Relaxed structures: amorphous SiO2/HfO2 with an oxide layer of 75% Ba and 25% Nd

Each slab has the added oxide between SiO2 below and HfO2 above. Learned potentials melted, quenched and relaxed it. DFT then relaxed only its middle, for up to 12 steps.

A slab (Ba6Hf24Nd2O105Si24), relaxed in r2SCAN:
161
Lattice="10.5 0 0 0 10.5 0 0 0 30" pbc="T T F"
O 8.869 8.301 5.481
O 10.175 5.834 5.602
O 0.759 0.532 5.739
O 6.502 7.397 5.728
O 6.655 10.052 5.731
O 0.396 3.266 5.784
O 6.299 2.237 5.868
O 8.28 4 5.883
O 0.887 8.255 6.043
Si 7.415 8.677 6.125
Si 10.03 7.358 6.169
Si 9.808 4.388 6.277
O 5.803 4.938 6.28
Si 6.811 3.659 6.474
Si 0.844 1.93 6.589
Si 6.358 0.833 6.712
Si 0.954 9.727 6.724
Si 6.037 6.415 6.923
O 2.39 1.992 7.152
O 4.859 0.7 7.428
O 2.43 9.941 7.392
O 7.738 0.859 7.611
O 4.779 7.23 7.565
O 9.678 7.114 7.732
O 10.159 9.803 7.746
O 10.222 1.77 7.789
O 7.6 8.695 7.768
Si 3.263 0.778 7.863
O 9.866 4.404 7.892
O 6.827 3.411 8.071
O 7.197 6.24 8.082
Si 9.21 0.554 8.258
Si 8.287 7.394 8.5
O 2.878 5.903 8.633
O 4.265 3.652 8.89
Si 3.914 7.117 8.909
O 1.583 3.77 9.345
Si 0.093 4.477 9.33
O 3.057 8.425 9.309
Si 5.842 3.486 9.405
O 3.186 0.932 9.454
Si 3.014 4.5 9.456
O 0.356 6.001 9.84
O 8.957 10.491 9.758
O 8.442 7.938 9.981
O 4.912 6.981 10.198
O 0.649 9.229 10.229
O 5.983 2.209 10.415
O 6.106 4.757 10.387
Ba 6.375 9.836 10.407
O 9.645 3.817 10.455
Si 2.133 8.704 10.627
Si 9.567 8.982 10.738
Si 2.756 0.942 11.022
O 3.515 4.885 10.98
Si 4.987 5.656 11.178
O 1.224 1.369 11.323
Si 0.594 6.527 11.372
O 2.048 7.298 11.46
O 2.908 9.867 11.47
O 10.034 7.643 11.729
O 3.745 1.972 11.757
Si 5.398 1.971 12.028
O 8.705 9.671 11.977
Si 9.731 4.139 12.065
O 0.57 5.156 12.284
O 5.84 0.511 12.409
O 8.498 4.871 12.688
O 5.205 5.979 12.709
Si 0.628 1.601 12.835
O 9.963 2.718 12.782
O 5.638 3.129 13.112
O 10.477 0.267 13.518
Si 9.161 9.781 13.537
O 1.782 2.062 13.807
Ba 3.153 4.083 13.813
Nd 6.836 5.046 14.086
O 9.516 8.401 14.281
O 7.932 10.336 14.473
O 7.071 7.018 15.237
Hf 7.927 8.726 15.712
O 2.658 5.449 15.97
Ba 1.355 1.013 16.051
Ba 5.75 1.441 16.12
Ba 0.716 7.244 16.145
Ba 4.558 7.328 16.125
O 6.219 4.099 16.161
O 3.39 2.721 16.395
O 2.479 8.975 16.785
O 9.542 9.074 16.827
O 6.345 9.295 16.809
O 0.7 3.35 17.31
Hf 2.659 4.164 17.478
O 8.21 3.256 18.061
Hf 6.449 4.397 18.075
O 4.505 5.321 18.256
O 1.059 5.611 18.346
O 8.046 5.74 18.27
O 4.421 0.206 18.446
O 7.908 0.251 18.377
O 1.026 0.339 18.473
Hf 9.889 4.282 18.512
O 4.543 8.139 18.474
Hf 2.754 9.321 18.714
Hf 9.699 9.67 18.72
Hf 6.282 9.386 18.902
O 5.769 2.709 19.042
O 0.677 8.283 19.013
O 8.259 8.4 19.262
O 2.749 2.65 19.412
Hf 4.391 1.526 19.939
Nd 7.943 1.854 19.896
O 10.152 2.969 19.946
Hf 4.477 6.617 19.942
Hf 1.112 1.575 20.046
Hf 1.201 6.634 20.069
Hf 7.856 6.648 20.072
O 2.836 7.886 20.175
O 6.146 7.83 20.274
O 6.295 5.298 20.381
O 9.762 5.682 20.399
O 2.741 0.221 20.5
O 6.124 0.258 20.469
O 9.843 0.281 20.491
O 2.795 5.418 20.543
O 1.009 1.375 22.149
O 4.512 1.371 22.148
O 8.017 1.374 22.152
O 1.013 6.626 22.161
O 4.515 6.621 22.157
O 8.02 6.623 22.156
O 4.512 4.095 22.346
O 1.017 9.346 22.349
O 4.518 9.344 22.343
O 8.021 9.346 22.346
O 1.016 4.099 22.357
O 8.017 4.097 22.351
Hf 2.765 5.213 22.644
Hf 6.265 5.212 22.637
Hf 9.767 5.215 22.645
Hf 2.767 10.461 22.628
Hf 6.269 10.461 22.632
Hf 9.768 10.465 22.634
Hf 1.014 2.623 23.739
Hf 4.513 2.623 23.734
Hf 8.015 2.626 23.738
Hf 1.017 7.879 23.744
Hf 4.518 7.877 23.738
Hf 8.019 7.878 23.739
O 2.763 1.33 24.099
O 6.264 1.33 24.105
O 9.765 1.333 24.109
O 2.767 6.584 24.115
O 6.27 6.582 24.109
O 9.766 6.585 24.119
O 2.767 3.772 24.171
O 6.261 3.772 24.161
O 9.764 3.774 24.171
O 2.77 9.027 24.162
O 6.268 9.024 24.16
O 9.768 9.029 24.166

A slab (Ba6Hf24Nd2O105Si24), relaxed in r2SCAN:
161
Lattice="10.5 0 0 0 10.5 0 0 0 30" pbc="T T F"
O 4.819 0.511 5.443
O 2.461 5.691 5.607
O 5.513 8.206 5.595
O 7.657 6.452 5.748
O 1.726 8.403 5.71
O 7.354 10.024 5.711
O 10.147 10.12 5.683
O 2.208 0.648 5.771
O 3.628 3.132 5.797
O 5.112 5.533 5.784
O 10.402 6.494 5.977
Si 5.764 9.775 6.038
Si 3.611 1.467 6.12
Si 3.704 4.766 6.21
Si 6.106 6.777 6.187
Si 1.471 6.856 6.245
Si 1.202 9.896 6.19
Si 8.765 9.824 6.528
Si 8.962 6.721 6.719
O 8.879 8.307 7.124
O 5.441 9.821 7.646
O 8.666 0.412 7.717
O 3.866 1.414 7.72
O 3.632 4.993 7.83
O 6.324 6.992 7.792
O 1.096 9.805 7.794
O 8.414 3.063 7.865
O 1.766 6.825 7.854
O 8.94 5.704 7.999
Si 5.03 0.634 8.537
Si 7.987 1.631 8.514
O 6.371 1.542 8.587
O 0.941 1.612 8.713
Si 3.048 6.274 8.675
Si 8.961 4.293 8.795
O 4.09 7.516 8.873
Si 1.008 0.07 9.2
O 0.04 3.918 9.156
Si 5.653 7.175 9.241
Si 1.026 2.827 9.778
O 4.726 0.137 10.032
O 2.579 3.166 9.962
O 8.46 1.66 10.056
O 7.929 4.406 10.055
O 2.585 5.82 10.118
O 5.712 5.789 10.073
O 6.431 8.249 10.187
O 2.243 10.347 10.201
O 10.24 10.307 10.224
O 5.272 3.281 10.405
Si 6.384 4.47 10.747
Si 9.646 1.124 10.989
Si 3.787 3.122 11.046
Si 3.527 0.157 11.119
O 0.325 2.248 11.143
Si 2.469 5.545 11.71
O 3.624 1.658 11.779
Si 6.681 8.345 11.791
O 3.591 4.354 12.087
O 1.06 5.004 12.086
O 6.993 9.89 12.233
O 6.677 4.452 12.295
O 7.959 7.499 12.339
O 3.542 9.566 12.305
O 2.897 6.937 12.425
O 9.05 1.071 12.481
Ba 9.247 4.843 12.562
O 5.386 7.803 12.583
Si 3.849 8.092 13.002
Si 8.058 0.058 13.292
O 9.129 9.42 13.788
Si 8.567 7.851 13.879
O 9.805 6.875 14.072
Ba 5.703 2.982 14.273
O 7.324 0.794 14.492
O 3.644 8.147 14.591
O 7.456 7.81 15.023
O 3.975 1.114 15.386
Ba 1.302 9.227 15.363
Ba 5.504 9.573 15.698
O 7.619 3.807 16.024
Ba 9.172 1.861 16.294
O 4.387 3.812 16.336
Ba 9.077 5.972 16.372
Nd 3.057 5.737 16.545
O 1.394 0.831 16.782
Hf 3.135 2.189 16.776
O 1.691 3.847 16.794
O 1.234 7.207 16.769
Nd 6.216 3.944 17.968
O 4.871 6.141 18.145
O 4.802 1.756 18.184
O 7.556 1.899 18.431
O 10.288 9.238 18.393
O 10.272 2.285 18.517
O 7.552 5.952 18.491
O 5.037 9.217 18.463
O 10.292 5.617 18.556
O 2.301 9.206 18.561
O 7.501 9.223 18.558
O 2.332 2.209 18.744
O 2.318 5.695 18.69
Hf 1.024 0.423 18.808
Hf 1.001 7.502 18.795
Hf 1.022 3.949 18.913
Hf 6.239 0.396 19.018
Hf 6.24 7.508 18.979
O 4.767 3.955 19.915
Hf 3.752 2.218 20.144
Hf 8.864 2.254 20.082
Hf 8.866 5.647 20.096
Hf 3.74 5.699 20.102
Hf 3.62 9.203 20.088
Hf 8.949 9.217 20.051
O 10.022 0.464 20.249
O 10.007 7.469 20.23
O 4.837 0.456 20.444
O 10.075 3.939 20.389
O 4.833 7.452 20.406
O 2.289 0.407 20.516
O 7.571 3.937 20.451
O 2.29 7.492 20.506
O 7.519 0.449 20.587
O 2.31 3.962 20.571
O 7.51 7.477 20.577
O 3.438 2.201 22.201
O 8.691 2.202 22.218
O 3.434 5.7 22.2
O 8.686 5.705 22.218
O 3.44 9.214 22.201
O 8.695 9.211 22.219
O 0.909 2.202 22.405
O 6.165 2.204 22.411
O 0.906 5.701 22.401
O 6.16 5.705 22.404
O 0.912 9.203 22.406
O 6.166 9.207 22.41
Hf 2.026 0.454 22.687
Hf 7.28 0.455 22.704
Hf 2.022 3.952 22.684
Hf 7.276 3.954 22.7
Hf 2.021 7.452 22.683
Hf 7.275 7.455 22.701
Hf 4.685 2.203 23.791
Hf 9.943 2.199 23.801
Hf 4.684 5.703 23.789
Hf 9.94 5.7 23.8
Hf 4.688 9.207 23.789
Hf 9.945 9.202 23.801
O 0.592 0.451 24.221
O 3.395 0.458 24.162
O 5.835 0.454 24.223
O 8.649 0.454 24.18
O 0.588 3.95 24.219
O 3.391 3.955 24.157
O 5.831 3.956 24.218
O 8.645 3.953 24.174
O 0.588 7.448 24.216
O 3.392 7.456 24.152
O 5.83 7.454 24.22
O 8.646 7.454 24.175

A slab (Ba6Hf24Nd2O105Si24), relaxed in r2SCAN:
161
Lattice="10.5 0 0 0 10.5 0 0 0 30" pbc="T T F"
O 3.032 5.545 5.421
O 3.666 2.724 5.497
O 1.016 7.548 5.455
O 10.329 9.98 5.646
O 8.821 7.913 5.722
O 6.169 8.656 5.846
O 4.324 0.111 5.882
O 1.853 0.997 6.028
O 9.912 2.078 6.142
O 6.963 6.157 6.085
Si 2.386 6.914 6.102
O 3.54 8.05 6.083
Si 10.304 8.427 6.124
Si 3.625 4.202 6.187
Si 3.38 1.358 6.349
Si 7.364 7.682 6.389
Si 4.714 9.126 6.427
Si 0.332 0.782 6.464
O 7.902 3.769 6.574
O 5.187 4.408 6.554
O 10.488 4.592 6.866
Si 6.7 4.818 6.931
Si 9.413 3.357 7.009
O 2.556 3.998 7.41
O 1.871 6.428 7.586
Si 1.29 4.928 7.822
O 10.494 8.426 7.754
O 3.558 1.579 7.956
O 7.48 7.823 7.988
O 4.841 9.188 8.028
O 0.295 0.471 8.068
O 6.757 5.049 8.543
O 9.469 2.91 8.57
Si 10.331 9.633 8.843
O 8.714 9.946 8.95
O 4.723 3.605 9.17
Si 4.195 2.087 9.344
O 0.842 4.477 9.345
Si 7.749 8.698 9.327
Si 5.016 9.846 9.477
O 5.351 0.937 9.576
Si 5.783 4.672 9.747
Si 10.085 3.562 9.937
O 6.372 9.162 10.045
O 4.955 6.005 10.115
O 0.488 9.146 10.228
O 3.728 9.549 10.414
O 3.237 2.031 10.62
O 8.588 8.094 10.578
O 9.137 4.573 10.775
O 10.31 2.314 10.957
O 6.585 4.192 11.041
O 2.747 7.09 11.045
Si 4.178 6.401 11.447
Si 9.834 8.851 11.357
Si 3.296 8.548 11.623
Si 7.937 4.588 11.893
O 9.534 10.361 11.915
O 4.765 7.82 12.102
O 1.522 0.918 12.201
Si 10.446 1.272 12.218
Si 2.967 1.64 12.184
O 7.823 6.129 12.455
O 10.118 7.766 12.502
O 4.102 5.311 12.589
Ba 6.519 10.289 12.776
O 3.991 0.647 12.906
O 2.47 8.93 12.896
O 2.937 3.03 13.024
O 8.033 3.54 13.081
Si 8.807 7.109 13.366
O 10.008 1.631 13.695
Si 3.932 4.108 13.735
O 7.98 8.366 13.934
O 5.423 3.616 14.049
Ba 1.525 6.757 14.323
O 9.548 6.221 14.445
Hf 3.167 9.982 14.647
Ba 5.478 7.053 14.849
O 5.193 9.59 14.787
O 7.338 1.043 14.94
Hf 7.196 2.982 14.853
O 3.196 4.784 14.977
Nd 9.69 0.03 15.254
O 1.237 9.693 15.258
O 3.295 8.15 15.755
O 3.511 0.881 16.009
O 8.567 3.707 16.076
Nd 5.666 0.404 16.625
O 5.992 2.789 16.634
Ba 8.977 6.247 16.835
Ba 2.511 3.032 16.884
O 6.595 7.53 16.983
O 9.798 1.286 17.081
O 0.942 7.018 17.066
Hf 2.321 8.258 17.489
Hf 8.991 2.848 17.831
O 0.159 3.949 18.235
O 4.216 4.572 18.352
O 7.518 4.557 18.408
O 4.556 9.356 18.407
O 1.076 9.569 18.384
O 7.495 9.972 18.352
Hf 5.795 3.341 18.541
Hf 6.456 8.265 18.708
O 4.691 1.652 18.875
O 7.412 2.068 18.981
O 2.9 7.118 19.108
O 8.236 7.242 19.321
O 1.858 1.909 19.557
Hf 4.218 0.101 19.938
Hf 0.743 0.278 19.875
O 9.747 1.819 19.922
Hf 3.987 5.71 19.942
O 5.734 6.809 19.935
Hf 7.92 0.467 20.02
Ba 0.338 7.187 19.981
Hf 0.637 3.422 20.068
Hf 7.524 5.58 20.115
O 5.845 4.338 20.538
O 2.279 4.589 20.567
O 9.408 4.646 20.593
O 2.435 9.85 20.617
O 9.504 9.759 20.553
O 6.051 9.976 20.564
O 0.658 0.574 22.219
O 4.166 0.576 22.214
O 7.668 0.57 22.223
O 0.655 5.821 22.219
O 4.164 5.821 22.215
O 7.66 5.82 22.219
O 0.659 3.296 22.408
O 4.162 3.299 22.408
O 7.659 3.292 22.408
O 0.663 8.549 22.41
O 7.669 8.546 22.41
O 4.167 8.551 22.399
Hf 2.409 4.417 22.701
Hf 5.913 4.417 22.702
Hf 9.408 4.415 22.701
Hf 2.416 9.668 22.697
Hf 5.92 9.668 22.697
Hf 9.416 9.669 22.708
Hf 0.661 1.832 23.8
Hf 4.163 1.833 23.797
Hf 7.661 1.832 23.803
Hf 0.66 7.083 23.799
Hf 4.163 7.086 23.792
Hf 7.662 7.081 23.801
O 2.417 0.544 24.165
O 5.913 0.545 24.166
O 9.416 0.543 24.18
O 2.41 2.985 24.228
O 5.911 2.986 24.232
O 9.41 2.984 24.228
O 2.411 5.796 24.165
O 5.913 5.795 24.171
O 9.41 5.792 24.171
O 2.416 8.235 24.222
O 5.911 8.236 24.223
O 9.413 8.233 24.235

A slab (Ba6Hf24Nd2O105Si24), relaxed in r2SCAN:
161
Lattice="10.5 0 0 0 10.5 0 0 0 30" pbc="T T F"
O 9.397 2.346 5.392
O 0.727 4.237 5.426
O 8.346 4.826 5.399
Si 9.644 3.925 5.794
O 1.41 1.772 5.862
O 10.32 10.194 5.883
O 6.551 6.678 6.005
O 3.377 3.662 6.069
Si 10.37 1.303 6.178
Si 1.814 3.294 6.272
O 2.364 9.515 6.387
Si 7.235 5.285 6.516
O 4.699 8.564 6.611
O 6.019 4.172 6.661
Si 0.819 9.331 6.838
O 4.219 6.012 6.93
Si 5.361 7.169 6.998
O 4.932 1.851 7.111
Si 4.443 4.417 7.053
O 0.429 7.787 7.166
O 9.6 4.135 7.381
Si 3.451 9.07 7.515
O 9.992 1.498 7.76
O 1.483 3.366 7.87
O 7.773 5.666 8.025
O 0.869 9.965 8.338
O 2.749 7.837 8.353
Si 4.645 1.177 8.45
Si 0.24 4.218 8.499
Si 1.226 7.245 8.515
O 5.928 7.349 8.525
O 4.053 10.207 8.518
O 4.112 3.984 8.578
O 0.948 5.666 8.611
Si 10.428 0.563 9.013
Si 7.241 6.663 9.159
O 3.319 1.705 9.368
O 5.876 1.244 9.595
O 8.385 7.679 9.64
Si 3.533 3.184 9.823
O 0.533 7.871 9.847
O 10.018 4.121 9.932
O 9.418 10.072 9.881
O 0.602 1.486 10.174
Si 9.603 8.503 10.307
O 6.674 5.869 10.464
O 7.256 3.288 10.665
O 2.197 3.614 10.671
Si 6.042 2.226 10.819
O 4.694 3.2 10.991
Si 1.315 2.362 11.329
Ba 3.986 6.532 11.323
Si 10.101 4.586 11.474
Si 7.119 4.683 11.487
O 0.515 5.861 11.882
O 9.617 8.212 11.928
O 8.641 4.989 12.027
O 6.206 1.499 12.248
O 0.122 3.209 12.17
O 5.057 8.462 12.171
O 1.989 1.63 12.571
O 6.192 4.68 12.764
Si 0.123 7.198 12.784
O 1.557 7.99 12.933
O 8.503 0.767 13.604
Si 6.916 1.047 13.638
Si 4.971 9.031 13.629
Ba 4.183 3.154 13.833
O 3.74 5.694 13.828
O 3.456 9.607 13.967
O 6.164 10.117 13.979
Nd 0.173 1.529 14.104
O 9.928 6.832 14.188
Si 2.113 8.74 14.3
O 6.494 2.178 14.725
Ba 7.815 4.884 14.732
O 5.215 7.821 14.747
Ba 8.434 8.967 14.909
O 0.923 9.626 14.94
Si 4.05 6.666 15.069
O 9.947 3.498 15.217
O 2.592 7.494 15.28
O 0.717 1.526 16.299
O 4.543 5.923 16.398
O 5.083 0.328 16.54
O 4.73 3.235 16.512
O 8.165 1.149 16.597
Ba 0.743 5.834 16.642
Hf 6.281 1.872 16.842
Hf 9.553 2.503 16.961
O 7.861 3.846 17.013
O 9.21 9.157 17.21
Nd 0.954 10.077 17.395
O 2.877 8.832 17.649
Hf 4.663 4.576 17.921
Hf 4.375 9.96 18.129
O 2.731 5.368 18.324
O 9.344 6.14 18.506
O 9.919 3.583 18.641
O 6.573 0.427 18.69
O 2.875 0.712 18.666
O 9.872 1.013 18.683
O 6.145 3.029 18.685
O 6.236 5.743 18.701
Hf 8.024 4.593 18.909
Hf 8.484 9.957 18.856
O 5.014 8.564 19.494
O 10.393 8.853 19.526
O 3.839 3.473 19.694
O 7.806 8.323 19.867
Hf 2.566 4.981 20.222
Hf 6.122 7.117 20.215
Hf 9.581 7.176 20.179
Hf 2.797 1.844 20.288
Hf 6.484 1.783 20.25
Hf 10 2.251 20.284
Ba 2.39 8.582 20.321
O 8.098 3.174 20.38
O 1.317 3.35 20.436
O 0.972 6.215 20.721
O 8.164 0.68 20.754
O 1.057 0.806 20.826
O 4.599 0.921 20.783
O 7.946 5.931 20.777
O 4.354 6.026 20.794
O 2.769 2.032 22.427
O 6.269 2.034 22.427
O 9.763 2.036 22.429
O 2.768 7.284 22.439
O 6.27 7.286 22.44
O 9.762 7.287 22.441
O 2.771 4.758 22.63
O 6.273 4.759 22.632
O 9.771 4.76 22.634
O 2.77 10.005 22.624
O 6.271 10.005 22.627
O 9.77 10.007 22.627
Hf 1.02 0.621 22.91
Hf 4.522 0.62 22.91
Hf 8.02 0.624 22.913
Hf 1.021 5.873 22.924
Hf 4.523 5.872 22.924
Hf 8.02 5.876 22.927
Hf 2.771 3.283 24.013
Hf 6.272 3.283 24.015
Hf 9.771 3.284 24.016
Hf 2.771 8.539 24.019
Hf 6.271 8.538 24.022
Hf 9.77 8.54 24.023
O 1.02 1.99 24.381
O 4.521 1.989 24.382
O 8.019 1.991 24.387
O 1.024 4.431 24.447
O 4.521 4.43 24.446
O 8.022 4.432 24.448
O 1.018 7.244 24.394
O 4.52 7.243 24.396
O 8.018 7.244 24.402
O 1.022 9.686 24.441
O 4.519 9.685 24.442
O 8.021 9.687 24.444

A slab (Ba6Hf24Nd2O105Si24), relaxed in r2SCAN:
161
Lattice="10.5 0 0 0 10.5 0 0 0 30" pbc="T T F"
O 9.19 0.723 5.404
O 6.332 1.3 5.383
O 3.861 0.31 5.546
O 1.359 10.039 5.63
O 3.289 8.157 5.81
O 3.444 5.372 5.963
Si 7.74 1.018 6.157
Si 4.929 1.329 6.237
Si 2.856 9.693 6.192
Si 10.483 0.13 6.275
O 4.402 2.863 6.317
Si 3.821 6.833 6.589
O 5.456 6.79 6.606
Si 3.469 4.04 6.912
O 7.414 4.981 6.876
O 7.447 10.14 6.939
O 1.947 3.514 6.962
O 8.003 7.577 6.972
O 0.426 1.409 7.145
O 7.867 2.301 7.144
O 9.841 3.925 7.11
O 9.927 9.384 7.148
Si 6.879 6.454 7.301
Si 0.567 2.962 7.536
Si 8.284 3.799 7.572
Si 8.409 9.022 7.577
O 5.157 0.792 7.77
O 3.045 9.826 7.823
O 3.082 6.84 8.067
O 3.98 4.497 8.417
O 5.314 8.679 8.59
Si 4.472 10.071 8.596
O 6.716 6.516 8.92
O 0.556 2.949 9.154
O 8.104 3.951 9.163
O 8.279 9.181 9.169
Si 3.355 5.771 9.271
O 10.237 0.434 9.721
Si 5.711 7.516 9.716
O 2.278 1.076 9.825
O 7.788 1.26 10.003
Si 0.788 1.643 10.111
O 4.429 6.585 10.15
O 4.406 10.419 10.14
O 1.992 5.654 10.164
Ba 1.495 8.845 10.189
Si 8.723 10.407 10.239
Si 7.924 2.851 10.363
Si 3.36 0.769 11.107
O 6.253 8.058 11.126
O 9.299 2.99 11.188
O 6.754 3.426 11.29
O 0.875 1.778 11.706
Si 1.42 5.875 11.741
O 8.911 9.791 11.671
O 3.959 2.061 11.796
O 0.532 7.199 11.893
O 2.709 10.135 12.03
O 0.587 4.59 12.29
O 6.191 5.736 12.368
Si 9.748 3.716 12.556
O 2.809 5.903 12.575
Si 6.199 7.348 12.611
Si 6.892 4.313 12.657
O 8.483 4.624 13.006
Si 0.749 1.448 13.286
O 4.746 7.671 13.333
O 7.42 7.788 13.531
Nd 9.635 8.602 13.581
O 10.043 2.588 13.683
Nd 3.855 3.359 13.686
O 6.2 3.502 13.821
O 0.248 0.048 13.867
Si 3.476 6.707 13.889
O 2.045 1.935 14.085
O 2.399 7.661 14.577
Ba 3.686 9.969 14.729
O 3.994 5.475 14.751
O 4.329 1.999 15.591
Ba 7.338 2.213 15.873
O 9.465 8.022 15.926
Ba 6.817 6.725 16.049
Ba 0.875 6.103 16.202
Ba 0.483 1.727 16.32
O 5.548 8.961 16.474
O 8.797 0.192 16.672
O 9.337 3.784 16.683
Si 4.095 3.036 16.814
O 2.582 3.675 16.796
O 5.461 3.936 16.85
Hf 9.328 9.17 17.684
O 0.646 10.335 18.185
O 0.608 7.785 18.323
O 7.524 8.182 18.338
O 4.116 2.434 18.36
O 7.438 5.309 18.36
Hf 5.437 9.046 18.408
O 3.747 10.306 18.37
O 7.468 2.653 18.527
O 0.539 5.105 18.472
O 3.8 7.754 18.462
Hf 9.221 3.949 18.65
O 0.503 2.591 18.681
O 3.988 4.967 18.742
Hf 5.851 4.053 18.921
Hf 2.164 9.122 18.904
Hf 2.196 3.969 18.957
O 9.036 0.111 19.613
O 5.895 0.197 19.602
Hf 0.309 1.098 19.973
Hf 3.972 1.19 19.969
Hf 0.391 6.567 20.015
Hf 7.551 6.751 19.952
Hf 7.51 1.329 20.05
O 9.185 5.411 20.134
Hf 3.994 6.492 20.07
O 2.143 0.129 20.291
O 2.16 5.441 20.349
O 5.841 5.484 20.333
O 5.689 7.963 20.34
O 2.442 2.648 20.448
O 5.679 2.631 20.477
O 9.221 2.586 20.474
O 2.189 7.932 20.513
O 9.266 7.884 20.485
O 0.485 1.493 22.121
O 3.981 1.494 22.123
O 7.484 1.494 22.122
O 0.485 6.744 22.126
O 3.982 6.743 22.127
O 7.481 6.745 22.126
O 0.482 4.015 22.314
O 3.983 4.016 22.319
O 7.483 4.016 22.317
O 0.483 9.265 22.317
O 3.986 9.268 22.316
O 7.482 9.265 22.32
Hf 2.232 2.898 22.607
Hf 5.732 2.899 22.607
Hf 9.233 2.898 22.607
Hf 2.234 8.148 22.61
Hf 5.732 8.147 22.613
Hf 9.233 8.148 22.611
Hf 0.484 0.232 23.703
Hf 3.984 0.232 23.704
Hf 7.484 0.231 23.706
Hf 0.483 5.481 23.705
Hf 3.982 5.482 23.708
Hf 7.483 5.482 23.706
O 2.232 1.522 24.079
O 5.734 1.516 24.074
O 9.233 1.518 24.076
O 2.23 4.33 24.134
O 5.734 4.327 24.136
O 9.233 4.328 24.134
O 2.233 6.772 24.082
O 5.73 6.767 24.082
O 9.233 6.769 24.08
O 2.234 9.582 24.133
O 5.732 9.576 24.141
O 9.234 9.578 24.137

A slab (Ba6Hf24Nd2O105Si24), relaxed in r2SCAN:
161
Lattice="10.5 0 0 0 10.5 0 0 0 30" pbc="T T F"
O 3.067 4.83 5.497
O 5.625 4.54 5.617
O 4.667 7.1 5.566
O 2.52 8.545 5.693
O 5.421 1.825 5.878
O 1.335 2.779 5.907
O 0.708 10.421 5.95
Si 4.436 5.567 6.011
O 0.04 7.7 6.027
O 4.965 9.688 6.01
O 9.241 5.176 6.138
Si 4.02 8.399 6.302
O 3.071 0.876 6.399
O 7.597 3.036 6.376
Si 1.106 8.886 6.41
Si 1.522 1.25 6.513
Si 5.995 3.208 6.482
Si 2.011 4.146 6.539
Si 4.64 0.647 6.644
Si 10.241 6.297 6.805
O 1.077 5.396 6.993
Si 8.636 4.002 7.107
O 4.352 5.691 7.632
O 9.753 3.099 7.848
O 2.792 3.655 7.893
O 3.855 8.33 7.931
O 5.402 3.393 8.007
O 1.316 8.785 8.037
O 1.115 1.322 8.058
O 5.012 0.699 8.228
O 9.558 6.74 8.225
O 7.817 4.798 8.263
Si 4.153 4.334 8.491
Ba 7.489 9.096 8.784
Si 10.461 2.067 8.866
Si 2.661 8.774 8.954
Si 8.626 5.834 9.193
O 9.546 0.847 9.494
O 3.067 10.156 9.627
Si 4.561 0.284 9.797
O 4.302 4.583 10.04
O 9.777 5.019 9.977
O 7.638 6.809 9.981
O 2.246 7.615 10.003
O 0.548 2.863 10.143
O 5.678 9.798 10.329
O 0.531 9.371 10.708
O 4.293 1.574 10.774
Si 0.41 4.308 10.889
Si 9.806 10.398 10.888
O 1.937 4.864 11.004
O 8.42 9.648 11.053
Si 1.262 8.028 11.263
Si 3.502 4.857 11.429
O 0.214 6.944 11.797
O 4.028 6.319 11.949
O 10.115 0.971 12.068
Ba 7.389 1.655 12.294
Si 3.704 1.912 12.289
Nd 6.895 7.777 12.302
O 3.871 3.563 12.382
O 10.297 4.42 12.375
O 2.303 8.343 12.414
O 2.155 1.601 12.568
Si 10.038 5.971 12.978
O 8.473 6.317 12.979
Si 3.562 7.539 13.014
O 4.577 8.838 13.153
Si 0.779 1.008 13.297
O 4.712 1.074 13.294
O 6.85 9.927 13.354
O 0.938 10.109 13.944
Si 5.343 10.104 13.929
O 5.946 6.829 14.114
O 0.182 2.139 14.325
O 3.097 6.811 14.333
O 8.019 2.577 14.474
O 0.111 6.048 14.457
Si 9.315 2.062 15.281
Ba 7.915 5.402 15.521
O 5.414 10.167 15.517
Hf 4.648 6.464 15.674
Ba 0.996 8.385 15.708
O 4.97 4.609 15.828
Ba 1.617 4.425 16.036
O 9.143 0.638 16.057
O 9.625 3.063 16.548
Nd 7.497 9.319 16.653
O 6.157 7.258 16.771
Ba 5.322 2.218 16.855
O 3.017 7.125 16.87
O 9.131 7.656 16.873
O 2.83 2.524 16.999
Hf 9.569 1.657 18.142
O 0.748 0.391 18.349
O 7.936 0.379 18.315
O 4.038 0.597 18.512
O 0.837 5.699 18.451
O 7.833 5.693 18.499
O 0.872 8.187 18.468
O 4.309 5.663 18.566
Hf 2.331 1.721 18.684
Hf 6.042 6.87 18.726
Hf 9.627 7.034 18.722
Hf 2.675 7.131 18.844
O 0.576 2.901 18.892
O 7.327 8.391 18.921
O 4.581 8.211 19.079
O 8.56 2.875 19.313
O 5.918 3.429 19.521
O 2.777 3.286 19.941
Hf 7.682 4.378 20.043
Hf 0.925 4.47 20.043
Hf 0.758 9.625 20.021
Hf 4.372 4.439 20.123
Hf 4.172 9.91 20.067
Hf 7.902 9.925 20.093
O 9.526 8.465 20.16
O 2.504 8.598 20.284
O 9.603 0.518 20.518
O 9.598 5.512 20.473
O 2.522 5.784 20.533
O 6.047 0.153 20.582
O 2.421 0.567 20.565
O 6.055 5.835 20.592
O 0.795 4.545 22.211
O 4.293 4.543 22.212
O 7.792 4.544 22.21
O 0.794 9.795 22.209
O 4.293 9.794 22.21
O 7.794 9.794 22.207
O 0.795 1.822 22.404
O 4.295 1.821 22.404
O 7.794 1.821 22.403
O 0.795 7.072 22.404
O 4.294 7.07 22.407
O 7.795 7.071 22.403
Hf 2.544 0.708 22.694
Hf 6.044 0.708 22.693
Hf 9.545 0.709 22.692
Hf 2.543 5.957 22.696
Hf 6.044 5.957 22.695
Hf 9.545 5.958 22.695
Hf 0.795 3.293 23.793
Hf 4.295 3.293 23.795
Hf 7.794 3.293 23.794
Hf 0.795 8.545 23.794
Hf 4.295 8.544 23.794
Hf 7.795 8.544 23.791
O 2.545 2.146 24.218
O 6.045 2.148 24.218
O 9.544 2.146 24.217
O 2.542 4.588 24.17
O 6.044 4.589 24.169
O 9.544 4.587 24.167
O 2.544 7.397 24.22
O 6.046 7.399 24.217
O 9.545 7.397 24.219
O 2.542 9.839 24.168
O 6.045 9.839 24.167
O 9.543 9.838 24.165
